Relaxed crystal structures

K2CuNbS4 (Fddd), relaxed in r2SCAN+rVV10:
{"group": "Fddd", "origin": 2, "cell": {"a": 5.525, "b": 12.969, "c": 22.868}, "sites": [["K", "16g", 0.125, 0.125, 0.446], ["Cu", "8a", 0.125, 0.125, 0.125], ["Nb", "8b", 0.125, 0.125, 0.625], ["S", "32h", 0.1196, 0.2732, 0.9313]]}

Li2MgSiS4 (Pmn21), relaxed in r2SCAN+rVV10:
{"group": "Pmn2_1", "cell": {"a": 7.544, "b": 6.777, "c": 6.226}, "sites": [["Li", "4b", 0.2446, 0.169, 0], ["Mg", "2a", 0, 0.3544, 0.4968], ["Si", "2a", 0, 0.6735, 0.0024], ["S", "2a", 0, 0.3761, 0.8927], ["S", "2a", 0, 0.684, 0.344], ["S", "4b", 0.2288, 0.8261, 0.8876]]}

Ag2GaBS4 (I-4), relaxed in r2SCAN+rVV10:
{"group": "I-4", "cell": {"a": 5.591, "c": 9.484}, "sites": [["Ag", "2a", 0, 0, 0], ["Ag", "2c", 0, 0.5, 0.25], ["Ga", "2b", 0, 0, 0.5], ["B", "2d", 0, 0.5, 0.75], ["S", "8g", 0.1862, 0.2801, 0.6369]]}

CuHg2GaS4 (I-4), relaxed in r2SCAN+rVV10:
{"group": "I-4", "cell": {"a": 5.638, "c": 10.905}, "sites": [["Cu", "2a", 0, 0, 0], ["Hg", "2b", 0, 0, 0.5], ["Hg", "2c", 0, 0.5, 0.25], ["Ga", "2d", 0, 0.5, 0.75], ["S", "8g", 0.2075, 0.2502, 0.8761]]}

CuHg2GaS4 (I-4), relaxed in r2SCANh:
{"group": "I-4", "cell": {"a": 5.649, "c": 10.969}, "sites": [["Cu", "2a", 0, 0, 0], ["Hg", "2b", 0, 0, 0.5], ["Hg", "2c", 0, 0.5, 0.25], ["Ga", "2d", 0, 0.5, 0.75], ["S", "8g", 0.2095, 0.2523, 0.8751]]}

CuHg2GaS4 (I-42m), relaxed in r2SCAN+rVV10:
{"group": "I-42m", "cell": {"a": 5.509, "c": 11.455}, "sites": [["Cu", "2a", 0, 0, 0], ["Ga", "2b", 0, 0, 0.5], ["Hg", "4d", 0, 0.5, 0.25], ["S", "8i", 0.2502, 0.2502, 0.1068]]}
